Relaxed surfaces of NbHfO4 (P21212)

Miller indices refer to the conventional cell with roughly a = 5.2 Å, b = 4.8 Å, c = 5.8 Å. A slab's termination, or an adsorbate's site, needn't be the most stable one. Unless it was free, the lattice is the bulk crystal's, which may come from another functional.

A (102) slab (8 Hf, 8 Nb and 32 O atoms, net moment 8 μB), relaxed in RPBE:
48
Lattice="4.896 0 0 0 12.1411 0 0 0 24.4048" pbc="T T F"
O 0.506 0.819 7.235
O 2.018 6.778 7.35
O 1.024 9.914 7.508
O 1.412 3.891 7.636
Nb 0.229 2.448 8.187
Hf 2.251 8.595 8.308
Hf 0.099 11.4 8.513
Nb 2.345 5.326 8.553
O 3.83 4.068 9.14
O 3.501 10.054 9.08
O 3.77 0.985 9.192
O 3.624 7.018 9.292
O 1.141 5.564 10.029
O 1.086 2.514 10.087
O 1.311 8.539 10.076
O 1.351 11.603 10.064
Hf 2.508 1.124 10.707
Nb 4.807 7.186 10.769
Hf 4.813 3.973 11.052
Nb 2.476 10.056 11.108
O 3.779 8.691 11.688
O 3.52 2.586 11.791
O 3.784 5.644 11.799
O 3.558 11.694 11.807
O 1.336 4.154 12.605
O 1.072 7.213 12.613
O 1.11 10.246 12.598
O 1.331 1.107 12.717
Nb 0.028 11.883 13.296
Hf 2.365 5.825 13.352
Nb 2.359 2.613 13.636
Hf 0.06 8.675 13.698
O 3.759 1.259 14.329
O 3.534 7.285 14.318
O 3.799 10.337 14.341
O 3.589 4.234 14.376
O 1.176 2.781 15.113
O 1.322 8.813 15.213
O 1.381 5.73 15.265
O 1.053 11.886 15.325
Nb 4.793 4.473 15.852
Hf 2.547 10.539 15.892
Hf 4.699 1.203 16.097
Nb 2.677 7.351 16.217
O 3.86 5.907 16.769
O 3.472 12.026 16.897
O 4.466 3.02 17.055
O 2.954 8.979 17.17

A (102) slab with H added as an adsorbate (1 H, 16 Hf, 16 Nb and 64 O atoms, net moment 15 μB), relaxed in RPBE with the first 48 atoms held:
97
Lattice="9.792 0 0 0 12.1411 0 0 0 24.4048" pbc="T T F"
O 0.506 0.819 5.985
O 5.402 0.819 5.985
O 2.018 6.778 6.1
O 6.914 6.778 6.1
O 1.024 9.914 6.258
O 5.92 9.914 6.258
O 1.412 3.891 6.386
O 6.308 3.891 6.386
Nb 0.229 2.448 6.937
Nb 5.125 2.448 6.937
Hf 2.251 8.595 7.058
Hf 7.147 8.595 7.058
Nb 2.345 5.326 7.303
Nb 7.241 5.326 7.303
Hf 0.099 11.4 7.263
Hf 4.995 11.4 7.263
O 3.501 10.054 7.83
O 8.397 10.054 7.83
O 3.77 0.985 7.942
O 8.667 0.985 7.942
O 3.83 4.068 7.89
O 8.726 4.068 7.89
O 3.624 7.018 8.042
O 8.52 7.018 8.042
O 1.086 2.514 8.837
O 5.982 2.514 8.837
O 1.141 5.564 8.779
O 6.037 5.564 8.779
O 1.311 8.539 8.826
O 6.207 8.539 8.826
O 1.351 11.603 8.814
O 6.247 11.603 8.814
Hf 2.508 1.124 9.457
Hf 7.404 1.124 9.457
Nb 4.807 7.186 9.519
Nb 9.703 7.186 9.519
Hf 4.813 3.973 9.802
Hf 9.709 3.973 9.802
Nb 2.476 10.056 9.858
Nb 7.372 10.056 9.858
O 3.779 8.691 10.438
O 8.676 8.691 10.438
O 3.52 2.586 10.541
O 8.416 2.586 10.541
O 3.784 5.644 10.549
O 8.681 5.644 10.549
O 3.558 11.694 10.557
O 8.454 11.694 10.557
O 6 10.247 11.347
O 1.339 4.159 11.354
O 6.229 4.155 11.356
O 1.068 7.222 11.367
O 5.965 7.208 11.362
O 1.115 10.235 11.365
O 1.332 1.109 11.455
O 6.231 1.103 11.459
Nb 0.025 11.881 12.043
Nb 4.933 11.882 12.033
Hf 2.383 5.849 12.107
Hf 7.263 5.818 12.093
Nb 2.338 2.618 12.38
Nb 7.259 2.62 12.395
Hf 4.918 8.637 12.455
Hf 0.067 8.675 12.466
O 3.749 1.256 13.061
O 8.657 1.258 13.074
O 3.569 4.229 13.115
O 8.479 4.231 13.13
O 3.506 7.288 13.093
O 8.419 7.296 13.078
O 3.782 10.336 13.065
O 8.685 10.335 13.077
O 1.171 2.777 13.86
O 6.074 2.76 13.863
O 1.332 5.731 13.978
O 6.272 5.727 13.997
O 1.273 8.811 14.042
O 6.204 8.808 13.954
O 1.049 11.886 14.06
O 5.932 11.882 14.054
Nb 4.772 4.502 14.589
Nb 9.68 4.474 14.626
Hf 2.55 10.544 14.61
Hf 7.424 10.535 14.619
Hf 4.678 1.209 14.832
Hf 9.588 1.194 14.844
Nb 7.56 7.332 14.957
Nb 2.543 7.329 15.122
O 3.866 5.917 15.474
O 8.642 5.864 15.54
O 3.455 12.014 15.632
O 8.355 12.02 15.629
O 4.418 3.016 15.762
O 9.355 3.015 15.803
O 3.131 8.953 15.819
O 7.86 8.972 15.88
H 1.414 6.742 16.383

A (102) slab with H added as an adsorbate (1 H, 16 Hf, 16 Nb and 64 O atoms, net moment 15 μB), relaxed in RPBE with the first 48 atoms held:
97
Lattice="9.792 0 0 0 12.1411 0 0 0 24.4048" pbc="T T F"
O 0.506 0.819 5.985
O 5.402 0.819 5.985
O 2.018 6.778 6.1
O 6.914 6.778 6.1
O 1.024 9.914 6.258
O 5.92 9.914 6.258
O 1.412 3.891 6.386
O 6.308 3.891 6.386
Nb 0.229 2.448 6.937
Nb 5.125 2.448 6.937
Hf 2.251 8.595 7.058
Hf 7.147 8.595 7.058
Nb 2.345 5.326 7.303
Nb 7.241 5.326 7.303
Hf 0.099 11.4 7.263
Hf 4.995 11.4 7.263
O 3.501 10.054 7.83
O 8.397 10.054 7.83
O 3.77 0.985 7.942
O 8.667 0.985 7.942
O 3.83 4.068 7.89
O 8.726 4.068 7.89
O 3.624 7.018 8.042
O 8.52 7.018 8.042
O 1.086 2.514 8.837
O 5.982 2.514 8.837
O 1.141 5.564 8.779
O 6.037 5.564 8.779
O 1.311 8.539 8.826
O 6.207 8.539 8.826
O 1.351 11.603 8.814
O 6.247 11.603 8.814
Hf 2.508 1.124 9.457
Hf 7.404 1.124 9.457
Nb 4.807 7.186 9.519
Nb 9.703 7.186 9.519
Hf 4.813 3.973 9.802
Hf 9.709 3.973 9.802
Nb 2.476 10.056 9.858
Nb 7.372 10.056 9.858
O 3.779 8.691 10.438
O 8.676 8.691 10.438
O 3.52 2.586 10.541
O 8.416 2.586 10.541
O 3.784 5.644 10.549
O 8.681 5.644 10.549
O 3.558 11.694 10.557
O 8.454 11.694 10.557
O 1.082 10.254 11.328
O 1.335 1.14 11.384
O 1.335 4.149 11.351
O 6.244 4.129 11.363
O 1.071 7.21 11.359
O 5.945 7.215 11.389
O 5.989 10.25 11.354
O 6.259 1.083 11.453
Nb 0.045 11.947 12.004
Hf 2.355 5.82 12.11
Hf 7.239 5.805 12.071
Nb 4.912 11.865 12.056
Nb 7.337 2.54 12.419
Nb 2.385 2.627 12.391
Hf 0.085 8.694 12.446
Hf 4.906 8.709 12.489
O 8.683 10.333 13.028
O 8.739 1.216 13.076
O 3.796 1.277 13.091
O 3.608 4.242 13.128
O 8.509 4.204 13.106
O 3.504 7.291 13.072
O 8.432 7.286 13.069
O 3.773 10.375 13.164
O 1.086 11.85 13.771
O 1.219 2.754 13.87
O 6.143 2.785 13.857
O 1.356 5.682 14.013
O 6.305 5.727 14.019
O 1.317 8.814 13.976
O 6.19 8.803 13.991
O 6.001 11.906 13.964
Nb 9.729 4.363 14.59
Nb 4.786 4.532 14.614
Hf 7.43 10.497 14.553
Hf 4.818 1.248 14.812
Hf 2.494 10.683 14.811
Hf 9.761 1.019 15.036
Nb 7.658 7.26 14.95
Nb 2.639 7.423 14.972
O 3.844 5.938 15.503
O 8.739 5.811 15.556
O 3.711 12.008 15.65
O 8.315 11.989 15.592
O 9.402 2.929 15.793
O 4.524 3.064 15.79
O 8.011 8.919 15.779
O 2.902 9.015 15.967
H 1.205 12.047 16.13

A (102) slab with N added as an adsorbate (16 Hf, 1 N, 16 Nb and 64 O atoms, net moment 12.9 μB), relaxed in RPBE with the first 48 atoms held:
97
Lattice="9.792 0 0 0 12.1411 0 0 0 24.4048" pbc="T T F"
O 0.506 0.819 5.985
O 5.402 0.819 5.985
O 2.018 6.778 6.1
O 6.914 6.778 6.1
O 1.024 9.914 6.258
O 5.92 9.914 6.258
O 1.412 3.891 6.386
O 6.308 3.891 6.386
Nb 0.229 2.448 6.937
Nb 5.125 2.448 6.937
Hf 2.251 8.595 7.058
Hf 7.147 8.595 7.058
Nb 2.345 5.326 7.303
Nb 7.241 5.326 7.303
Hf 0.099 11.4 7.263
Hf 4.995 11.4 7.263
O 3.501 10.054 7.83
O 8.397 10.054 7.83
O 3.77 0.985 7.942
O 8.667 0.985 7.942
O 3.83 4.068 7.89
O 8.726 4.068 7.89
O 3.624 7.018 8.042
O 8.52 7.018 8.042
O 1.086 2.514 8.837
O 5.982 2.514 8.837
O 1.141 5.564 8.779
O 6.037 5.564 8.779
O 1.311 8.539 8.826
O 6.207 8.539 8.826
O 1.351 11.603 8.814
O 6.247 11.603 8.814
Hf 2.508 1.124 9.457
Hf 7.404 1.124 9.457
Nb 4.807 7.186 9.519
Nb 9.703 7.186 9.519
Hf 4.813 3.973 9.802
Hf 9.709 3.973 9.802
Nb 2.476 10.056 9.858
Nb 7.372 10.056 9.858
O 3.779 8.691 10.438
O 8.676 8.691 10.438
O 3.52 2.586 10.541
O 8.416 2.586 10.541
O 3.784 5.644 10.549
O 8.681 5.644 10.549
O 3.558 11.694 10.557
O 8.454 11.694 10.557
O 6.267 4.181 11.34
O 1.113 7.219 11.335
O 5.993 10.259 11.335
O 6.219 1.12 11.412
O 1.342 4.158 11.373
O 5.982 7.234 11.425
O 1.126 10.26 11.367
O 1.324 1.093 11.463
Nb 0.007 11.896 12.046
Nb 4.942 11.871 12.016
Hf 2.393 5.844 12.114
Hf 7.284 5.878 12.215
Nb 7.222 2.635 12.348
Hf 0.016 8.677 12.314
Nb 2.344 2.606 12.386
Hf 4.893 8.646 12.521
O 8.657 10.318 13.024
O 3.712 10.375 12.997
O 3.755 1.249 13.08
O 8.622 1.243 13.06
O 8.477 4.17 13.082
O 3.531 4.227 13.155
O 3.444 7.31 13.165
O 8.572 7.273 13.174
O 6.068 2.697 13.831
O 1.154 2.744 13.874
O 6.129 5.514 13.887
O 1.279 5.689 14.015
O 6.034 9.01 14.031
O 5.951 11.881 13.96
O 1.042 8.576 14.086
O 1 11.822 14.121
Nb 9.681 4.308 14.577
Nb 4.726 4.505 14.638
Hf 7.394 10.404 14.565
Hf 2.627 10.633 14.631
Hf 4.774 1.21 14.802
Hf 9.473 1.082 14.864
Nb 2.535 7.3 15.227
Nb 9.339 7.489 15.243
O 8.686 5.711 15.512
O 3.779 5.856 15.633
O 3.534 12.022 15.648
O 8.197 11.983 15.636
O 3.228 9.007 15.658
O 9.264 2.91 15.785
O 4.497 2.99 15.789
O 8.303 8.94 15.771
N 1.07 7.248 16.378

A (102) slab (16 Hf, 16 Nb and 64 O atoms, net moment 13.8 μB), relaxed in RPBE with the first 48 atoms held:
96
Lattice="9.792 0 0 0 12.1411 0 0 0 24.4048" pbc="T T F"
O 0.506 0.819 5.985
O 5.402 0.819 5.985
O 2.018 6.778 6.1
O 6.914 6.778 6.1
O 1.024 9.914 6.258
O 5.92 9.914 6.258
O 1.412 3.891 6.386
O 6.308 3.891 6.386
Nb 0.229 2.448 6.937
Nb 5.125 2.448 6.937
Hf 2.251 8.595 7.058
Hf 7.147 8.595 7.058
Nb 2.345 5.326 7.303
Nb 7.241 5.326 7.303
Hf 0.099 11.4 7.263
Hf 4.995 11.4 7.263
O 3.501 10.054 7.83
O 8.397 10.054 7.83
O 3.77 0.985 7.942
O 8.667 0.985 7.942
O 3.83 4.068 7.89
O 8.726 4.068 7.89
O 3.624 7.018 8.042
O 8.52 7.018 8.042
O 1.086 2.514 8.837
O 5.982 2.514 8.837
O 1.141 5.564 8.779
O 6.037 5.564 8.779
O 1.311 8.539 8.826
O 6.207 8.539 8.826
O 1.351 11.603 8.814
O 6.247 11.603 8.814
Hf 2.508 1.124 9.457
Hf 7.404 1.124 9.457
Nb 4.807 7.186 9.519
Nb 9.703 7.186 9.519
Hf 4.813 3.973 9.802
Hf 9.709 3.973 9.802
Nb 2.476 10.056 9.858
Nb 7.372 10.056 9.858
O 3.779 8.691 10.438
O 8.676 8.691 10.438
O 3.52 2.586 10.541
O 8.416 2.586 10.541
O 3.784 5.644 10.549
O 8.681 5.644 10.549
O 3.558 11.694 10.557
O 8.454 11.694 10.557
O 1.114 7.236 11.319
O 1.126 10.29 11.336
O 6.23 1.13 11.418
O 1.344 4.163 11.369
O 6.251 4.166 11.38
O 6 10.223 11.362
O 1.337 1.102 11.468
O 5.981 7.22 11.456
Nb 0.013 11.917 12.03
Nb 4.938 11.862 12.046
Hf 2.373 5.858 12.101
Hf 7.266 5.844 12.219
Hf 0.021 8.723 12.261
Nb 2.367 2.62 12.381
Nb 7.244 2.616 12.366
Hf 4.924 8.676 12.538
O 8.66 10.344 13.016
O 8.683 1.245 13.056
O 3.793 1.291 13.108
O 8.492 4.201 13.127
O 3.705 10.348 13.077
O 3.517 4.29 13.182
O 3.472 7.289 13.175
O 8.582 7.266 13.165
O 6.307 2.475 13.929
O 1.177 2.783 13.892
O 6.126 5.495 13.944
O 1.134 8.653 13.942
O 1.239 5.769 13.997
O 5.947 11.833 13.967
O 6.04 8.984 14.096
O 1.024 11.851 14.178
Nb 9.731 4.288 14.598
Hf 7.42 10.395 14.569
Nb 4.611 4.679 14.7
Hf 2.597 10.657 14.713
Hf 4.814 1.22 14.813
Hf 9.466 1.087 14.884
Nb 9.417 7.479 15.044
Nb 2.488 7.49 15.084
O 8.192 11.974 15.647
O 4.529 3.077 15.712
O 8.94 5.748 15.677
O 3.7 5.974 15.688
O 8.498 8.943 15.709
O 3.59 12.027 15.687
O 9.301 2.907 15.824
O 2.752 9.096 16.038

A (102) slab with H added as an adsorbate (1 H, 16 Hf, 16 Nb and 64 O atoms, net moment 12.8 μB), relaxed in RPBE with the first 48 atoms held:
97
Lattice="9.792 0 0 0 12.1411 0 0 0 24.4048" pbc="T T F"
O 0.506 0.819 5.985
O 5.402 0.819 5.985
O 2.018 6.778 6.1
O 6.914 6.778 6.1
O 1.024 9.914 6.258
O 5.92 9.914 6.258
O 1.412 3.891 6.386
O 6.308 3.891 6.386
Nb 0.229 2.448 6.937
Nb 5.125 2.448 6.937
Hf 2.251 8.595 7.058
Hf 7.147 8.595 7.058
Nb 2.345 5.326 7.303
Nb 7.241 5.326 7.303
Hf 0.099 11.4 7.263
Hf 4.995 11.4 7.263
O 3.501 10.054 7.83
O 8.397 10.054 7.83
O 3.77 0.985 7.942
O 8.667 0.985 7.942
O 3.83 4.068 7.89
O 8.726 4.068 7.89
O 3.624 7.018 8.042
O 8.52 7.018 8.042
O 1.086 2.514 8.837
O 5.982 2.514 8.837
O 1.141 5.564 8.779
O 6.037 5.564 8.779
O 1.311 8.539 8.826
O 6.207 8.539 8.826
O 1.351 11.603 8.814
O 6.247 11.603 8.814
Hf 2.508 1.124 9.457
Hf 7.404 1.124 9.457
Nb 4.807 7.186 9.519
Nb 9.703 7.186 9.519
Hf 4.813 3.973 9.802
Hf 9.709 3.973 9.802
Nb 2.476 10.056 9.858
Nb 7.372 10.056 9.858
O 3.779 8.691 10.438
O 8.676 8.691 10.438
O 3.52 2.586 10.541
O 8.416 2.586 10.541
O 3.784 5.644 10.549
O 8.681 5.644 10.549
O 3.558 11.694 10.557
O 8.454 11.694 10.557
O 1.117 7.225 11.331
O 1.121 10.274 11.335
O 6.228 1.132 11.41
O 1.343 4.185 11.39
O 6.247 4.159 11.374
O 6.007 10.214 11.363
O 1.327 1.11 11.482
O 5.977 7.216 11.451
Nb 0.016 11.905 12.019
Nb 4.941 11.857 12.041
Hf 2.402 5.861 12.091
Hf 7.273 5.857 12.23
Nb 7.229 2.612 12.346
Hf 0.002 8.695 12.282
Nb 2.359 2.618 12.387
Hf 4.938 8.667 12.541
O 8.666 1.24 13.043
O 8.664 10.343 13.01
O 3.79 1.291 13.105
O 8.492 4.181 13.087
O 3.709 10.344 13.059
O 3.503 4.29 13.191
O 3.491 7.289 13.224
O 8.558 7.257 13.172
O 6.285 2.491 13.912
O 1.171 2.781 13.911
O 6.123 5.484 13.934
O 1.17 8.661 13.931
O 5.957 11.832 13.97
O 1.231 5.813 14.053
O 6.054 8.987 14.095
O 1.021 11.858 14.143
Nb 9.677 4.298 14.588
Hf 7.435 10.395 14.567
Nb 4.622 4.652 14.699
Hf 2.599 10.684 14.665
Hf 4.819 1.217 14.806
Hf 9.465 1.099 14.859
Nb 2.449 7.441 15.116
Nb 9.504 7.472 15.084
O 8.813 5.709 15.555
O 8.21 11.973 15.64
O 4.535 3.055 15.724
O 3.697 5.926 15.682
O 8.562 8.947 15.679
O 3.572 12.032 15.674
O 9.234 2.914 15.795
O 2.899 9.064 15.903
H 1.127 6.999 16.448

A (102) slab with H added as an adsorbate (1 H, 16 Hf, 16 Nb and 64 O atoms, net moment 13 μB), relaxed in RPBE with the first 48 atoms held:
97
Lattice="9.792 0 0 0 12.1411 0 0 0 24.4048" pbc="T T F"
O 0.506 0.819 5.985
O 5.402 0.819 5.985
O 2.018 6.778 6.1
O 6.914 6.778 6.1
O 1.024 9.914 6.258
O 5.92 9.914 6.258
O 1.412 3.891 6.386
O 6.308 3.891 6.386
Nb 0.229 2.448 6.937
Nb 5.125 2.448 6.937
Hf 2.251 8.595 7.058
Hf 7.147 8.595 7.058
Nb 2.345 5.326 7.303
Nb 7.241 5.326 7.303
Hf 0.099 11.4 7.263
Hf 4.995 11.4 7.263
O 3.501 10.054 7.83
O 8.397 10.054 7.83
O 3.77 0.985 7.942
O 8.667 0.985 7.942
O 3.83 4.068 7.89
O 8.726 4.068 7.89
O 3.624 7.018 8.042
O 8.52 7.018 8.042
O 1.086 2.514 8.837
O 5.982 2.514 8.837
O 1.141 5.564 8.779
O 6.037 5.564 8.779
O 1.311 8.539 8.826
O 6.207 8.539 8.826
O 1.351 11.603 8.814
O 6.247 11.603 8.814
Hf 2.508 1.124 9.457
Hf 7.404 1.124 9.457
Nb 4.807 7.186 9.519
Nb 9.703 7.186 9.519
Hf 4.813 3.973 9.802
Hf 9.709 3.973 9.802
Nb 2.476 10.056 9.858
Nb 7.372 10.056 9.858
O 3.779 8.691 10.438
O 8.676 8.691 10.438
O 3.52 2.586 10.541
O 8.416 2.586 10.541
O 3.784 5.644 10.549
O 8.681 5.644 10.549
O 3.558 11.694 10.557
O 8.454 11.694 10.557
O 1.102 7.239 11.302
O 1.1 10.286 11.326
O 1.348 1.142 11.393
O 6.257 1.123 11.428
O 6.261 4.1 11.424
O 1.344 4.17 11.362
O 5.984 10.242 11.363
O 5.949 7.226 11.473
Nb 0.043 11.969 11.994
Hf 2.35 5.868 12.118
Nb 4.914 11.84 12.075
Hf 7.24 5.837 12.194
Hf 9.784 8.727 12.26
Nb 7.319 2.537 12.397
Nb 2.393 2.649 12.384
Hf 4.87 8.72 12.565
O 8.647 10.341 12.975
O 8.794 1.206 13.053
O 3.866 1.352 13.135
O 8.511 4.18 13.095
O 8.554 7.239 13.139
O 3.526 4.328 13.172
O 3.444 7.31 13.206
O 3.687 10.419 13.184
O 1.07 11.824 13.792
O 1.228 2.754 13.891
O 1.07 8.54 13.926
O 5.986 11.851 13.907
O 6.547 2.426 14.041
O 6.129 5.525 13.952
O 1.221 5.717 13.989
O 6.027 8.983 14.09
Hf 7.419 10.392 14.53
Nb 9.721 4.234 14.587
Nb 4.576 4.809 14.699
Hf 4.943 1.313 14.8
Hf 2.582 10.92 14.894
Hf 9.669 0.954 15.034
Nb 9.373 7.428 15.027
Nb 2.433 7.569 15.109
O 4.6 3.189 15.648
O 8.249 11.925 15.612
O 8.919 5.676 15.659
O 3.674 6.081 15.729
O 8.459 8.895 15.672
O 9.344 2.834 15.804
O 3.83 12.121 15.767
O 2.699 9.208 15.997
H 1.249 0.002 16.13
